Relaxed structures: P-6m2 LiPd(10-10) on Fm-3m Au(100)

3 cells of LiPd(10-10) on 4 of Au(100), with [0001] along [001]; the film is strained by −0.4% and −0.7% in the plane and +0.6% along its normal. The learned potential PET-MAD placed the film on the substrate, for up to three pairs of terminations. DFT then relaxed up to 6 Å on each side of the interface, with the rest of the substrate held and the rest of the film rigid, and the same atoms of each slab alone.

The interface (24 Au, 15 Li and 15 Pd atoms), relaxed in r2SCAN+rVV10:
54
Lattice="2.9074 2.9074 0 -5.8147 5.8147 0 0 0 35.84" pbc="T T F"
Au -1.451 4.355 6.507
Au 1.456 4.355 6.507
Au -4.358 7.262 6.507
Au -1.451 7.262 6.507
Au 0.001 2.9 8.544
Au -2.906 5.807 8.544
Au 0.001 5.807 8.544
Au -2.906 8.715 8.544
Au -1.447 1.457 10.612
Au -4.354 4.364 10.612
Au -1.447 4.364 10.612
Au -4.354 7.271 10.612
Au -2.918 2.938 12.648
Au 0.004 2.91 12.621
Au -5.784 5.802 12.649
Au -2.907 5.814 12.654
Au -1.443 1.466 14.586
Au -1.482 4.403 14.675
Au -4.32 7.24 14.674
Au -1.456 7.267 14.795
Au 0.055 2.964 16.689
Au 2.825 2.975 16.679
Au 0.067 5.737 16.681
Au -2.889 5.839 16.955
Pd -1.087 1.834 18.842
Pd -2.933 3.944 19.039
Pd -4.79 5.806 19.039
Li 1.411 2.359 19.105
Li -0.567 4.333 19.089
Li -2.397 6.341 19.549
Pd -0.102 0.902 21.238
Pd -2.021 2.819 21.237
Pd -3.927 4.81 21.364
Li 0.388 3.313 21.849
Li -1.496 5.232 21.945
Li -3.506 7.242 21.948
Pd -1.067 1.855 23.623
Pd -2.99 3.786 23.654
Pd -4.95 5.747 23.654
Li 1.358 2.343 24.449
Li -0.581 4.281 24.449
Li -2.519 6.22 24.449
Pd -0.092 0.89 26.023
Pd -2.03 2.828 26.023
Pd -3.969 4.767 26.023
Li 0.393 3.314 26.871
Li -1.546 5.253 26.871
Li -3.484 7.191 26.871
Pd -1.06 1.861 28.392
Pd -2.998 3.799 28.392
Pd -4.937 5.737 28.392
Li 1.362 2.347 29.359
Li -0.576 4.285 29.359
Li -2.515 6.223 29.359

The strained slab of P-6m2 LiPd(10-10) alone (15 Li and 15 Pd atoms), relaxed in r2SCAN+rVV10:
30
Lattice="2.9074 2.9074 0 -5.8147 5.8147 0 0 0 24" pbc="T T F"
Pd -1.057 1.862 6.744
Pd -2.995 3.8 6.744
Pd -4.933 5.739 6.744
Li 1.366 2.347 7.191
Li -0.573 4.285 7.187
Li -2.511 6.224 7.19
Pd -0.09 0.89 9.072
Pd -2.028 2.829 9.071
Pd -3.966 4.767 9.071
Li 0.394 3.314 9.772
Li -1.544 5.252 9.772
Li -3.482 7.19 9.773
Pd -1.06 1.859 11.448
Pd -2.998 3.797 11.448
Pd -4.936 5.735 11.448
Li 1.362 2.344 12.257
Li -0.576 4.282 12.257
Li -2.514 6.221 12.257
Pd -0.088 0.891 13.831
Pd -2.026 2.829 13.831
Pd -3.964 4.768 13.831
Li 0.397 3.315 14.679
Li -1.541 5.253 14.679
Li -3.479 7.192 14.679
Pd -1.055 1.862 16.2
Pd -2.994 3.8 16.2
Pd -4.932 5.738 16.2
Li 1.367 2.348 17.168
Li -0.572 4.286 17.168
Li -2.51 6.224 17.168
